Relaxed structures: Fm-3m LaBi(100) on P4/nmm PbClF(001)

4 cells of LaBi(100) on 5 of PbClF(001), with [01-1] along [120]; the film is strained by −2.5% and −2.5% in the plane and +0.4% along its normal. The learned potential PET-MAD placed the film on the substrate, for up to three pairs of terminations. DFT then relaxed up to 6 Å on each side of the interface, with the rest of the substrate held and the rest of the film rigid, and the same atoms of each slab alone.

The interface (16 Bi, 30 Cl, 30 F, 16 La and 30 Pb atoms), relaxed in r2SCAN+rVV10:
122
Lattice="4.0876 8.1752 0 -8.1752 4.0876 0 0 0 46.08" pbc="T T F"
Cl -6.126 4.093 6.513
Cl -2.038 4.093 6.513
Cl -6.126 8.18 6.513
Cl -2.038 8.18 6.513
Cl 2.05 8.18 6.513
Pb -0.006 2.035 7.599
Pb -4.094 6.123 7.599
Pb -0.006 6.123 7.599
Pb -4.094 10.211 7.599
Pb -0.006 10.211 7.599
F 0.001 0.006 9.095
F -2.042 2.047 9.091
F -4.086 4.093 9.095
F 0.001 4.093 9.095
F -6.129 6.135 9.091
F -2.042 6.135 9.091
F 2.046 6.135 9.091
F -4.086 8.181 9.095
F 0.001 8.181 9.095
F -2.042 10.223 9.091
Pb -6.131 4.089 10.577
Pb -2.044 4.089 10.577
Pb 2.044 4.089 10.577
Pb -2.044 8.177 10.577
Pb 2.044 8.177 10.577
Cl -4.088 2.044 11.644
Cl 0 2.044 11.644
Cl -4.088 6.131 11.644
Cl 0 6.131 11.644
Cl -4.088 10.219 11.644
Cl -6.131 4.088 13.785
Cl -2.044 4.088 13.785
Cl 2.044 4.088 13.785
Cl -2.044 8.175 13.785
Cl 2.044 8.175 13.785
Pb -4.088 2.044 14.83
Pb 0 2.044 14.83
Pb -4.088 6.131 14.83
Pb 0 6.131 14.83
Pb -4.088 10.219 14.83
F 0 0 16.312
F -2.044 2.044 16.312
F -4.088 4.088 16.312
F 0 4.088 16.312
F -6.131 6.131 16.312
F -2.044 6.131 16.312
F 2.044 6.131 16.312
F -4.088 8.175 16.312
F 0 8.175 16.312
F -2.044 10.219 16.312
Pb -6.131 4.088 17.793
Pb -2.044 4.088 17.793
Pb 2.044 4.088 17.793
Pb -2.044 8.175 17.793
Pb 2.044 8.175 17.793
Cl -4.088 2.044 18.838
Cl 0 2.044 18.838
Cl -4.088 6.131 18.838
Cl 0 6.131 18.838
Cl -4.088 10.219 18.838
Cl -6.131 4.088 20.979
Cl -2.044 4.088 20.979
Cl 2.044 4.088 20.979
Cl -2.044 8.175 20.979
Cl 2.044 8.175 20.979
Pb -0.002 2.043 21.871
Pb -4.025 6.18 22.07
Pb -0.051 6.197 22.073
Pb -4.039 10.154 22.069
Pb -0.068 10.168 22.073
F -2.054 2.008 23.501
F -8.142 4.077 23.499
F -4.084 4.087 23.526
F -0.039 4.099 23.501
F -2.058 6.056 23.536
F 2.046 6.124 23.525
F -6.12 6.168 23.497
F -4.17 8.188 23.534
F 0.076 8.162 23.533
F -2.034 10.294 23.53
Pb -6.158 4.084 24.878
Pb -2.017 4.089 24.886
Pb -6.136 8.144 24.882
Pb 2.039 8.198 24.881
Cl -0.002 2.038 25.767
Pb -2.044 8.174 26.233
Cl -0.292 5.814 26.414
Cl -4.408 6.423 26.412
Cl 0.316 9.925 26.414
Cl -3.797 10.534 26.413
Bi -2.043 8.171 29.322
Bi 0 2.039 29.386
Bi -4.087 4.083 29.362
La -0.984 5.082 29.353
Bi 2.044 6.127 29.361
La -5.131 7.111 29.354
La 1.045 9.23 29.352
La -3.103 11.259 29.353
La 0.002 2.037 32.699
La -4.086 4.081 32.676
Bi -1.022 5.111 32.688
La 2.046 6.125 32.676
Bi -5.1 7.148 32.689
La -2.042 8.169 32.71
Bi 1.016 9.19 32.688
Bi -3.063 11.227 32.688
Bi 0 2.036 36.009
Bi -4.088 4.08 36.009
La -1.018 5.102 36.04
Bi 2.043 6.124 36.009
La -5.106 7.146 36.04
Bi -2.044 8.168 36.009
La 1.026 9.189 36.04
La -3.062 11.233 36.04
La 0 2.042 39.226
La -4.087 4.085 39.226
La 2.044 6.129 39.226
La -2.043 8.173 39.226
Bi -1.022 5.106 39.36
Bi -5.11 7.15 39.36
Bi 1.022 9.194 39.36
Bi -3.066 11.238 39.36

The strained slab of Fm-3m LaBi(100) alone (16 Bi and 16 La atoms), relaxed in r2SCAN+rVV10:
32
Lattice="4.0876 8.1752 0 -8.1752 4.0876 0 0 0 23.04" pbc="T T F"
Bi 0.005 2.03 6.463
Bi -4.082 4.074 6.462
Bi 2.049 6.118 6.462
Bi -2.038 8.161 6.463
La -1.017 5.096 6.625
La -5.104 7.139 6.625
La 1.027 9.183 6.625
La -3.06 11.227 6.625
La 0.005 2.028 9.848
La -4.082 4.072 9.848
La 2.049 6.115 9.848
La -2.039 8.159 9.848
Bi -1.016 5.093 9.886
Bi -5.104 7.137 9.886
Bi 1.027 9.181 9.886
Bi -3.06 11.225 9.886
Bi 0.004 2.024 13.177
Bi -4.084 4.068 13.177
La -1.014 5.09 13.208
Bi 2.048 6.112 13.177
La -5.102 7.134 13.208
Bi -2.04 8.156 13.177
La 1.03 9.178 13.208
La -3.058 11.221 13.208
La 0.005 2.03 16.393
La -4.083 4.074 16.393
La 2.049 6.117 16.393
La -2.039 8.161 16.393
Bi -1.018 5.095 16.528
Bi -5.106 7.138 16.528
Bi 1.026 9.182 16.528
Bi -3.062 11.226 16.528
